Relaxed structures from a DFT study of an O vacancy in a stack of amorphous ZrO2 between TiN(001) electrodes

They can include metastable forms and reference structures, such as a clean host or a free molecule. Learned potentials proposed many of the starting structures, and made any amorphous part.

A periodic cell (N65O103Ti65Zr52, net moment 0.9 μB), relaxed in r2SCAN:
285
Lattice="10.79 0 0 0 10.79 0 -0.0182 1.309 27.4217" pbc="T T T"
N 3.298 1.691 0.032
Ti 9.579 2.944 0.037
Ti 2.822 3.76 0.047
Ti 6.995 4.631 0.032
N 4.11 8.346 -0.002
N 5.779 0.031 0.095
Ti 7.807 0.392 0.088
Ti 1.303 1.276 0.081
Ti 5.294 2.069 0.065
N 0.805 3.342 0.057
Ti 0.421 5.399 0.068
N 2.451 5.829 0.097
Ti 4.516 6.257 0.062
N 6.606 6.653 0.071
Ti 8.663 7.053 0.07
Ti 2.061 7.931 0.11
Ti 6.157 8.714 0.112
Ti 10.407 9.566 0.087
N 1.637 9.994 0.134
Ti 3.711 10.441 0.06
N 7.856 0.435 2.142
Ti 9.941 0.857 2.078
N 5.359 2.104 2.14
Ti 7.432 2.504 2.082
N 9.512 2.924 2.115
N 2.871 3.757 2.133
Ti 4.945 4.183 2.104
N 7.02 4.582 2.099
Ti 9.087 4.984 2.079
N 0.379 5.414 2.136
N 4.528 6.249 2.144
N 8.686 7.069 2.124
Ti 10.776 7.497 2.142
Ti 4.111 8.328 2.147
Ti 8.261 9.154 2.109
N 1.22 1.273 2.162
Ti 3.294 1.684 2.16
Ti 0.795 3.342 2.167
Ti 2.459 5.825 2.179
Ti 6.605 6.645 2.164
N 2.044 7.91 2.173
N 6.192 8.737 2.163
N 10.346 9.568 2.151
Ti 1.626 9.994 2.202
N 3.706 10.406 2.168
Ti 5.781 10.829 2.175
Ti 7.868 0.442 4.244
N 7.44 2.51 4.226
Ti 9.508 2.921 4.24
N 4.948 4.173 4.242
Ti 7.026 4.578 4.217
N 9.095 4.998 4.242
Ti 0.366 5.408 4.239
N 6.607 6.66 4.245
Ti 8.69 7.07 4.223
N 9.928 0.852 4.268
Ti 1.198 1.272 4.274
N 3.288 1.685 4.279
Ti 5.368 2.104 4.264
N 0.791 3.343 4.277
Ti 2.878 3.752 4.267
N 2.455 5.835 4.263
Ti 4.53 6.247 4.259
N 10.756 7.493 4.254
Ti 2.046 7.913 4.264
N 4.119 8.326 4.274
Ti 6.196 8.742 4.258
N 8.273 9.15 4.25
Ti 10.332 9.573 4.262
N 1.629 9.984 4.288
Ti 3.709 10.404 4.297
N 5.784 10.813 4.275
N 7.02 4.583 6.337
Ti 6.613 6.67 6.325
N 7.862 0.431 6.392
N 1.207 1.269 6.376
Ti 3.274 1.673 6.418
N 5.367 2.097 6.375
Ti 7.444 2.506 6.354
N 9.512 2.928 6.389
Ti 0.791 3.359 6.395
N 2.87 3.77 6.364
Ti 4.954 4.178 6.385
Ti 9.081 5.004 6.398
N 0.373 5.419 6.374
Ti 2.446 5.85 6.352
N 4.532 6.256 6.368
N 8.682 7.08 6.353
Ti 10.754 7.496 6.351
N 2.045 7.912 6.411
Ti 4.13 8.326 6.394
N 6.197 8.74 6.387
Ti 8.265 9.137 6.371
N 10.343 9.563 6.391
Ti 1.627 9.978 6.387
N 3.708 10.391 6.39
Ti 5.794 10.815 6.383
Ti 9.934 0.85 6.465
Ti 1.131 1.263 8.429
Ti 5.453 2.077 8.431
Ti 2.86 3.849 8.402
Ti 7.019 4.587 8.428
Ti 0.356 5.482 8.442
N 6.612 6.67 8.395
Ti 8.658 7.063 8.45
Ti 3.72 10.3 8.435
Ti 7.862 0.419 8.476
N 3.273 1.659 8.467
N 7.44 2.498 8.462
Ti 9.46 2.95 8.46
N 0.799 3.385 8.526
N 4.94 4.188 8.522
N 9.069 5.012 8.55
N 2.447 5.847 8.472
Ti 4.534 6.329 8.452
N 10.764 7.481 8.478
Ti 2.045 7.883 8.546
N 4.142 8.323 8.548
Ti 6.234 8.73 8.475
N 8.27 9.126 8.478
Ti 10.352 9.488 8.466
N 1.618 9.994 8.517
N 5.804 10.82 8.557
N 9.907 0.842 8.661
O 6.961 4.524 10.423
O 2.999 3.609 10.473
O 4.6 6.334 10.533
O 8.607 7.015 10.471
Zr 3.124 1.497 10.579
O 1.061 1.629 10.625
O 5.19 2.096 10.592
O 2.255 7.983 10.589
O 6.227 8.815 10.604
O 10.148 9.392 10.616
O 3.962 10.378 10.651
O 7.926 10.907 10.714
Zr 4.98 4.379 10.783
Zr 10.02 0.688 10.945
Zr 0.93 3.862 10.89
Zr 8.848 5.077 10.929
Zr 4.248 8.233 11.35
Zr 5.957 11.055 11.279
Zr 8.164 8.697 11.438
Zr 0.832 8.529 11.902
O 1.794 5.099 12.246
O 10.255 4.208 12.389
O 0.628 10.471 12.532
O 3.152 1.538 12.657
O 9.517 1.582 12.698
O 10.105 7.57 12.711
O 5.238 4.25 12.826
O 7.861 4.825 12.822
O 5.5 9.771 12.81
O 4.732 7.156 13.047
O 7.474 7.478 13.028
O 2.715 8.824 12.995
O 6.182 1.385 13.084
O 8.468 9.85 13.241
Zr 8.79 3.248 13.687
Zr 4.575 2.537 13.836
Zr 6.318 5.932 13.757
Zr 2.357 10.8 13.787
Zr 1.085 4.765 14.014
O 2.938 3.719 14.426
Zr 9.795 11.08 14.351
Zr 8.999 7.798 14.477
Zr 6.482 10.455 14.489
O 1.781 6.568 14.664
Zr 3.561 7.663 14.715
O 0.987 0.976 14.809
O 4.09 11.448 14.846
O 8.069 1.377 14.93
O 10.461 3.313 14.862
O 10.502 9.244 14.957
O 4.828 5.973 15.208
O 7.782 3.931 15.302
O 10.053 6.066 15.323
O 7.452 6.599 15.489
O 5.113 8.915 15.507
O 2.448 9.505 15.524
O 7.758 9.15 15.569
O 5.215 3.093 15.692
Zr 3.728 4.574 16.16
O 1.566 4.432 16.347
O 6.106 11.259 16.459
O 10.075 11.417 16.509
Zr 7.109 2.374 16.611
Zr 0.304 2.447 16.655
O 3.077 6.949 16.741
Zr 0.628 9.896 16.736
Zr 3.977 10.5 16.689
Zr 8.651 5.202 16.757
Zr 0.988 6.409 16.765
Zr 6.627 8.138 17.012
O 10.564 8.009 17.22
O 1.886 1.097 17.348
O 9.192 3.04 17.409
O 6.906 4.3 17.65
O 3.791 3.904 18.027
O 10.362 5.391 17.974
O 8.022 6.779 18.008
O 5.067 9.251 18.036
O 5.343 6.732 18.106
O 2.373 9.365 18.067
O 4.295 0.963 18.233
O 7.653 9.289 18.406
O 7.487 1.557 18.548
O 0.733 3.016 18.636
Zr 3.602 7.67 18.71
O 10.629 9.887 18.721
Zr 2.839 2.362 18.789
O 1.816 6.486 18.775
Zr 9.309 8.245 18.956
Zr 6.107 10.905 19.031
Zr 6.347 5.379 19.254
Zr 9.149 2.487 19.593
Zr 0.697 5.123 19.756
Zr 1.543 10.157 19.784
O 7.873 4.05 20.151
O 5.212 1.592 20.39
O 2.3 3.697 20.45
O 9.946 6.551 20.38
O 10.594 1.044 20.543
O 2.429 1.095 20.476
O 3.932 6.725 20.513
O 3.509 9.416 20.457
O 5.252 4.299 20.565
O 7.219 6.58 20.701
O 6.138 9.944 20.782
O 9.104 9.062 20.895
O 10.275 3.812 20.965
O 1.196 8.692 21.011
O 8.059 1.62 21.195
Zr 3.533 4.904 21.59
O 1.581 6.036 21.561
Zr 6.252 2.788 21.737
Zr 8.666 5.273 21.669
Zr 1.152 2.34 21.816
Zr 4.189 11.194 21.761
Zr 6.953 8.396 21.887
Zr 3.15 8.023 22.047
Zr 9.316 10.928 21.972
Zr 10.525 7.738 22.119
O 5.292 7.904 22.611
O 5.517 1.376 22.921
O 2.763 1.563 22.86
O 8.388 7.103 22.899
O 4.587 3.873 23.003
O 7.561 4.021 22.96
O 10.419 1.681 23.091
O 1.87 3.882 23.059
O 10.269 5.674 23.15
O 10.45 9.616 23.107
O 3.578 9.739 23.131
O 7.779 10.055 23.091
O 3.478 6.223 23.245
O 1.44 7.785 23.428
Zr 1.484 5.729 23.892
Zr 3.319 2.753 24.513
Zr 9.068 6.386 24.826
Zr 4.775 5.757 24.92
Zr 0.247 8.884 24.958
Zr 10.254 2.138 25.131
Zr 7.279 3.613 25.1
Zr 4.067 9.732 25.126
Zr 7.99 10.339 25.114
O 8.015 1.681 25.198
O 6.956 5.75 25.194
O 9.36 4.148 25.28
O 2.891 4.91 25.33
O 1.371 2.569 25.39
O 5.24 3.534 25.392
O 0.303 6.695 25.431
O 4.458 7.629 25.435
O 8.855 8.418 25.366
O 10.193 10.848 25.428
O 3.74 11.758 25.426
O 2.097 9.335 25.534
O 6.091 10.005 25.455
N 7.399 3.788 27.315
N 4.906 5.515 27.307
N 9.06 6.297 27.296
N 9.947 2.159 27.353
N -0.017 8.806 27.385
N 8.228 10.442 27.391

A periodic cell (N65O103Ti65Zr52, net moment 0.9 μB), relaxed in r2SCAN:
285
Lattice="10.79 0 0 0 10.79 0 -0.0182 1.309 27.4217" pbc="T T T"
N 3.299 1.69 0.03
Ti 9.58 2.944 0.038
Ti 2.826 3.76 0.047
Ti 6.994 4.629 0.033
N 5.78 0.029 0.096
Ti 7.808 0.391 0.089
Ti 1.305 1.276 0.082
Ti 5.296 2.071 0.068
N 0.806 3.341 0.057
Ti 0.421 5.398 0.069
N 2.452 5.827 0.096
Ti 4.518 6.246 0.052
N 6.606 6.651 0.07
Ti 8.664 7.052 0.07
Ti 2.062 7.929 0.109
Ti 6.159 8.711 0.111
Ti 10.408 9.565 0.088
N 1.638 9.993 0.133
Ti 3.713 10.44 0.056
N 7.857 0.434 2.142
Ti 9.942 0.856 2.077
N 5.361 2.103 2.142
Ti 7.433 2.503 2.083
N 9.513 2.923 2.115
N 2.872 3.756 2.133
Ti 4.945 4.182 2.11
N 7.021 4.58 2.098
Ti 9.088 4.983 2.079
N 0.38 5.413 2.136
N 4.529 6.246 2.141
N 8.686 7.068 2.123
Ti 10.777 7.496 2.141
Ti 4.113 8.327 2.144
Ti 8.262 9.153 2.108
N 1.221 1.272 2.162
Ti 3.295 1.681 2.16
Ti 0.796 3.342 2.166
Ti 2.46 5.824 2.179
Ti 6.604 6.644 2.163
N 2.045 7.909 2.172
N 6.193 8.735 2.162
N 10.347 9.568 2.151
Ti 1.628 9.992 2.201
N 3.707 10.405 2.166
Ti 5.782 10.826 2.175
Ti 7.869 0.441 4.245
N 7.441 2.509 4.226
Ti 9.509 2.921 4.24
N 4.949 4.172 4.244
Ti 7.027 4.578 4.217
N 9.096 4.997 4.242
Ti 0.367 5.408 4.239
N 6.608 6.659 4.245
Ti 8.691 7.069 4.222
N 8.273 9.15 4.25
N 9.929 0.852 4.268
Ti 1.199 1.271 4.273
N 3.289 1.684 4.279
Ti 5.369 2.103 4.264
N 0.792 3.343 4.277
Ti 2.879 3.752 4.266
N 2.456 5.834 4.263
Ti 4.531 6.247 4.26
N 10.757 7.492 4.254
Ti 2.047 7.912 4.263
N 4.12 8.325 4.273
Ti 6.197 8.741 4.258
Ti 10.333 9.573 4.261
N 1.63 9.983 4.287
Ti 3.71 10.403 4.297
N 5.785 10.812 4.275
N 7.021 4.583 6.337
Ti 6.614 6.671 6.326
N 7.862 0.43 6.393
N 1.208 1.269 6.376
Ti 3.275 1.672 6.418
N 5.368 2.096 6.376
Ti 7.445 2.505 6.354
N 9.513 2.927 6.389
Ti 0.792 3.359 6.395
N 2.87 3.77 6.364
Ti 4.955 4.178 6.383
Ti 9.082 5.004 6.398
N 0.373 5.419 6.374
Ti 2.447 5.849 6.352
N 4.533 6.256 6.368
N 8.683 7.08 6.352
Ti 10.755 7.496 6.351
N 2.046 7.912 6.41
Ti 4.131 8.326 6.394
N 6.197 8.74 6.387
Ti 8.266 9.137 6.371
N 10.344 9.563 6.391
Ti 1.628 9.977 6.386
N 3.709 10.391 6.39
Ti 5.795 10.814 6.383
Ti 9.935 0.849 6.465
Ti 1.131 1.263 8.429
Ti 5.454 2.077 8.431
Ti 2.86 3.849 8.402
Ti 7.02 4.587 8.428
Ti 0.356 5.482 8.442
N 6.613 6.67 8.395
Ti 8.658 7.063 8.45
Ti 3.721 10.301 8.435
Ti 7.863 0.419 8.476
N 3.274 1.659 8.467
N 7.441 2.498 8.463
Ti 9.461 2.95 8.46
N 0.8 3.385 8.526
N 4.941 4.188 8.522
N 2.448 5.847 8.471
Ti 4.535 6.329 8.451
N 10.764 7.481 8.477
Ti 2.046 7.883 8.546
N 4.143 8.323 8.548
Ti 6.235 8.731 8.475
N 8.271 9.127 8.478
Ti 10.352 9.488 8.466
N 1.618 9.994 8.516
N 9.07 5.012 8.551
N 5.805 10.82 8.558
N 9.908 0.842 8.662
O 6.962 4.524 10.424
O 3 3.61 10.472
O 4.601 6.335 10.533
O 8.608 7.016 10.472
Zr 3.125 1.498 10.579
O 1.062 1.629 10.626
O 5.191 2.097 10.593
O 2.255 7.983 10.589
O 6.227 8.816 10.605
O 10.149 9.394 10.617
O 3.963 10.378 10.652
O 7.926 10.908 10.715
Zr 4.98 4.379 10.782
Zr 10.02 0.69 10.945
Zr 0.93 3.862 10.89
Zr 8.848 5.078 10.929
Zr 4.248 8.233 11.349
Zr 5.958 11.056 11.28
Zr 8.165 8.699 11.437
Zr 0.832 8.531 11.902
O 1.794 5.101 12.245
O 10.256 4.21 12.39
O 0.627 10.473 12.534
O 3.152 1.54 12.657
O 9.516 1.585 12.699
O 10.106 7.571 12.713
O 5.237 4.252 12.827
O 7.861 4.827 12.823
O 5.501 9.773 12.812
O 4.732 7.158 13.048
O 7.475 7.479 13.028
O 2.715 8.827 12.996
O 6.183 1.388 13.085
O 8.468 9.851 13.242
Zr 8.79 3.251 13.688
Zr 4.576 2.54 13.836
Zr 6.318 5.935 13.757
Zr 2.358 10.803 13.787
Zr 1.087 4.768 14.013
O 2.938 3.722 14.427
Zr 9.796 11.083 14.351
Zr 8.999 7.801 14.477
Zr 6.481 10.458 14.49
O 1.783 6.569 14.666
Zr 3.561 7.667 14.716
O 0.988 0.978 14.811
O 4.091 11.45 14.847
O 8.069 1.38 14.931
O 10.463 3.316 14.862
O 10.502 9.246 14.958
O 4.828 5.977 15.209
O 7.785 3.933 15.304
O 10.053 6.069 15.324
O 7.452 6.602 15.49
O 5.112 8.919 15.509
O 2.449 9.509 15.525
O 7.757 9.153 15.57
O 5.215 3.096 15.693
Zr 3.73 4.576 16.161
O 1.568 4.435 16.352
O 6.105 11.263 16.462
O 10.076 11.421 16.51
Zr 7.11 2.377 16.613
Zr 0.305 2.45 16.654
O 3.077 6.955 16.742
Zr 0.628 9.899 16.735
Zr 3.976 10.507 16.691
Zr 8.65 5.207 16.758
Zr 0.988 6.412 16.765
Zr 6.626 8.141 17.013
O 10.564 8.014 17.22
O 1.888 1.104 17.349
O 9.194 3.043 17.41
O 6.906 4.303 17.653
O 3.797 3.912 18.031
O 10.361 5.396 17.974
O 8.021 6.783 18.008
O 5.065 9.255 18.038
O 5.342 6.735 18.111
O 2.373 9.372 18.067
O 4.294 0.969 18.237
O 7.652 9.293 18.406
O 7.492 1.56 18.55
O 0.729 3.016 18.64
Zr 3.601 7.675 18.709
O 10.63 9.892 18.721
Zr 2.839 2.372 18.789
O 1.814 6.494 18.774
Zr 9.309 8.251 18.954
Zr 6.107 10.909 19.032
Zr 6.341 5.379 19.257
Zr 9.157 2.492 19.587
Zr 0.697 5.133 19.758
Zr 1.544 10.169 19.783
O 7.87 4.051 20.153
O 5.223 1.595 20.39
O 2.301 3.71 20.449
O 9.942 6.558 20.378
O 2.43 1.108 20.479
O 10.593 1.051 20.542
O 3.926 6.735 20.517
O 3.506 9.433 20.458
O 5.25 4.3 20.58
O 7.213 6.582 20.702
O 6.138 9.948 20.784
O 9.103 9.068 20.894
O 10.276 3.818 20.965
O 1.194 8.707 21.014
O 8.06 1.628 21.197
Zr 3.529 4.92 21.598
O 1.57 6.047 21.557
Zr 6.28 2.795 21.727
Zr 8.666 5.281 21.668
Zr 1.15 2.354 21.815
Zr 4.19 11.214 21.764
Zr 6.949 8.4 21.888
Zr 3.142 8.042 22.046
Zr 9.318 10.93 21.973
Zr 10.521 7.745 22.117
O 5.291 7.905 22.615
O 5.511 1.42 22.925
O 2.774 1.588 22.857
O 8.386 7.109 22.898
O 7.57 4.025 22.96
O 10.425 1.685 23.091
O 1.871 3.896 23.057
O 4.595 3.961 23.056
O 10.265 5.681 23.15
O 10.442 9.621 23.111
O 3.584 9.753 23.13
O 7.775 10.064 23.089
O 3.456 6.252 23.242
O 1.429 7.797 23.427
Zr 1.478 5.739 23.894
Zr 3.32 2.759 24.525
Zr 9.063 6.386 24.828
Zr 4.772 5.738 24.876
Zr 0.245 8.887 24.962
Zr 10.254 2.14 25.134
Zr 7.278 3.612 25.102
Zr 4.07 9.721 25.131
Zr 7.991 10.339 25.114
O 8.017 1.681 25.197
O 6.954 5.746 25.191
O 9.36 4.148 25.28
O 2.892 4.916 25.329
O 1.374 2.572 25.389
O 5.241 3.532 25.404
O 0.299 6.698 25.431
O 4.461 7.613 25.43
O 8.853 8.419 25.365
O 10.194 10.85 25.428
O 3.742 11.755 25.424
O 2.097 9.334 25.533
O 6.092 10.003 25.452
N 7.401 3.786 27.316
N 4.908 5.51 27.315
N 9.06 6.296 27.295
N 9.948 2.159 27.353
N -0.017 8.805 27.384
N 4.093 9.65 27.416
N 8.229 10.441 27.391
